Relaxed crystal structures

TlScO3 (R-3), relaxed in HSE06:
{"group": "R-3", "cell": {"a": 5.518, "c": 14.619}, "sites": [["Tl", "6c", 0, 0, 0.1352], ["Sc", "6c", 0, 0, 0.3512], ["O", "18f", 0.0183, 0.3066, 0.2542]]}

CdSnO3 (R3c), relaxed in HSE06:
{"group": "R3c", "cell": {"a": 5.515, "c": 14.063}, "sites": [["Cd", "6a", 0, 0, 0], ["Sn", "6a", 0, 0, 0.2278], ["O", "18b", 0.0648, 0.3463, 0.3021]]}
